Relaxed surfaces of Ba5Nb2O10 (Cmc21)

Miller indices refer to the conventional cell with roughly a = 6.2 Å, b = 10.7 Å, c = 18.3 Å. A slab's termination, or an adsorbate's site, needn't be the most stable one. Unless it was free, the lattice is the bulk crystal's, which may come from another functional.

A (001) slab (20 Ba, 8 Nb and 40 O atoms), relaxed in r2SCAN with the first 40 atoms held:
68
Lattice="6.1025 0 0 0.1157 10.5021 0 0 0 33.9967" pbc="T T F"
O 4.413 0.972 12.355
O 3.085 3.302 12.355
Ba 0.12 3.547 12.411
O 1.42 6.223 12.355
O 6.194 8.553 12.355
Ba 3.229 8.798 12.411
O 1.778 1.013 12.653
O 4.887 6.265 12.653
Nb 3.138 1.789 13.917
Nb 0.145 7.04 13.917
Ba 0.043 0.024 14.527
Ba 3.152 5.275 14.527
O 4.721 2.691 14.581
O 1.728 7.943 14.581
O 3.341 0.236 14.977
O 1.905 2.754 14.977
O 0.347 5.487 14.977
O 5.014 8.006 14.977
Ba 6.008 3.425 16.571
Ba 3.015 8.676 16.571
O 0.653 0.373 16.998
O 3.763 5.624 16.998
Ba 2.865 1.633 17.387
Ba 5.974 6.884 17.387
O 4.818 2.747 18.952
O 1.825 7.998 18.952
O 1.609 2.803 19.262
O 0.239 5.207 19.262
O 4.718 8.054 19.262
O 3.348 10.458 19.262
Ba 3.073 5.231 19.436
Ba 6.182 10.482 19.436
Nb 6.12 3.489 20.081
Nb 3.126 8.74 20.081
Ba 2.989 1.704 21.509
O 0.024 1.949 21.454
O 4.799 4.279 21.454
Ba 6.098 6.955 21.509
O 3.133 7.2 21.454
O 1.805 9.53 21.454
O 2.45 5.599 8.139
Ba 0.593 3.976 8.337
Ba 2.981 7.924 8.289
O 1.078 8.077 9.811
O 4.593 2.455 9.911
O 1.61 2.54 10.13
O 2.918 0 10.162
O 6.013 5.28 10.253
O 4.414 7.595 10.295
Ba 0.182 0.121 10.596
Ba 3.235 5.148 10.593
Nb 3.193 1.724 10.877
Nb 6.123 7.048 10.962
O 1.357 4.268 21.685
O 4.443 9.423 21.764
Nb 3.023 8.688 23.043
Nb 0.087 3.54 23.122
Ba 0.065 0.111 23.39
Ba 3.168 5.128 23.388
O 1.321 7.991 23.621
O 4.635 2.596 23.774
O 2.879 10.366 23.868
O 1.478 2.677 24.004
O 5.98 5.168 23.991
O 4.067 7.549 24.115
Ba 5.982 7.735 25.622
Ba 3.57 1.262 25.655
O 5.471 10.094 25.801

A (001) slab (10 Ba, 4 Nb and 20 O atoms), relaxed in r2SCAN with the first 17 atoms held:
34
Lattice="6.0443 0 0 3.0222 5.3016 0 0 0 33.5692" pbc="T T F"
Ba 3.022 1.861 12.411
O 4.704 4.315 12.355
O 7.385 4.315 12.355
O 6.044 2.046 12.653
Nb 6.044 3.612 13.917
Ba 6.044 0.049 14.527
O 3.022 0.133 14.581
O 4.595 3.019 14.977
O 7.494 3.019 14.977
Ba 3.022 1.614 16.571
O 6.044 0.752 16.998
Ba 6.044 3.298 17.387
O 3.022 0.244 18.952
O 1.639 2.786 19.262
O 4.406 2.786 19.262
Ba 3.022 5.26 19.436
Nb 3.022 1.743 20.081
O 3.022 4.529 8.049
Ba 3.022 2.042 8.324
O 6.044 5.164 9.956
O 4.621 2.529 10.218
O 7.468 2.529 10.218
Ba 6.044 0.079 10.384
Nb 6.044 3.587 10.904
Ba 6.044 3.497 21.422
O 1.681 0.967 21.497
O 4.363 0.967 21.497
O 3.022 3.252 21.756
Nb 3.022 1.71 23.082
Ba 6.044 0.035 23.332
O 6.044 5.186 23.727
O 1.526 2.363 24.015
O 4.518 2.363 24.015
Ba 6.044 3.534 25.579
